Relaxed structures: In0.5625Al0.0625Ga0.375As/In0.8125Al0.1875As on InP(001)

Each layer is strained to the substrate's lattice, and an alloy is one quasirandom cell.

A superlattice of the two layers (Al7As48Ga7In34), relaxed in r2SCAN:
96
Lattice="8.3226 0 0 0 8.3226 0 0 0 36.1073" pbc="T T T"
Al 4.203 4.166 0.697
In 8.282 4.17 0.686
In 4.202 8.315 0.747
In 8.276 8.314 0.701
As 2.177 4.19 2.072
As 6.147 4.081 2.203
As 2.064 8.296 2.238
As 6.253 0.09 2.366
In 2.092 2.141 3.695
Ga 6.232 2.145 3.719
In 2.093 6.179 3.754
In 6.232 6.189 3.764
As 4.263 2.18 5.184
As 8.224 2.19 5.167
As 0.004 6.136 5.315
As 4.16 6.142 5.334
In 4.196 0.043 6.701
In 8.285 0.043 6.704
Ga 4.197 4.116 6.701
Ga 8.29 4.118 6.695
As 2.081 4.052 8.017
As 6.246 4.152 8.123
As 2.09 0.105 8.212
As 6.23 8.319 8.317
Ga 2.095 2.136 9.555
Ga 6.233 2.127 9.569
In 2.1 6.186 9.573
Ga 6.234 6.186 9.581
As 0.004 2.105 10.879
As 4.163 2.202 10.942
As 8.22 6.232 11.001
As 4.274 6.126 11.066
In 4.193 0.045 12.448
In 8.279 0.052 12.502
Al 4.197 4.119 12.486
In 8.289 4.122 12.516
As 2.19 4.143 13.892
As 2.098 0.012 13.991
As 6.134 4.04 14.004
As 6.209 0.123 14.105
In 2.119 2.111 15.541
Ga 6.196 2.116 15.535
In 2.124 6.206 15.487
In 6.201 6.213 15.481
As 8.209 2.093 16.943
As 8.32 6.235 16.98
As 4.271 2.18 17.071
As 4.167 6.141 17.105
In 4.199 0 18.539
In 8.269 0.003 18.535
Al 4.202 4.164 18.538
In 8.278 4.161 18.536
As 2.179 4.139 19.919
As 2.081 0.018 20.039
As 6.138 4.263 20.06
As 6.225 8.221 20.178
In 2.113 6.202 21.53
In 2.12 2.118 21.567
In 6.205 2.115 21.574
Al 6.206 6.205 21.579
As 8.234 6.224 22.967
As 0.005 2.086 23.071
As 4.248 6.137 23.082
As 4.159 2.179 23.188
Al 4.173 4.182 24.59
In 8.312 4.183 24.595
In 4.17 8.295 24.589
In 8.309 8.291 24.589
As 2.183 4.175 26.032
As 6.138 4.164 26.051
As 2.087 8.316 26.151
As 6.231 8.321 26.17
In 2.119 2.123 27.677
In 6.207 2.121 27.68
In 2.118 6.206 27.672
In 6.205 6.203 27.675
As 8.316 2.092 29.211
As -0.001 6.229 29.18
As 4.173 2.187 29.323
As 4.161 6.137 29.293
Al 4.176 4.182 30.762
In 8.305 4.179 30.771
In 4.176 8.306 30.75
In 8.3 8.303 30.762
As 2.185 4.178 32.186
As 6.135 4.265 32.259
As 2.09 8.313 32.292
As 6.222 8.22 32.365
In 2.129 2.116 33.781
In 6.201 2.111 33.766
In 2.125 6.212 33.831
Al 6.204 6.211 33.779
As 8.203 6.236 35.201
As 8.321 2.085 35.262
As 4.293 6.152 35.34
As 4.171 2.168 35.401
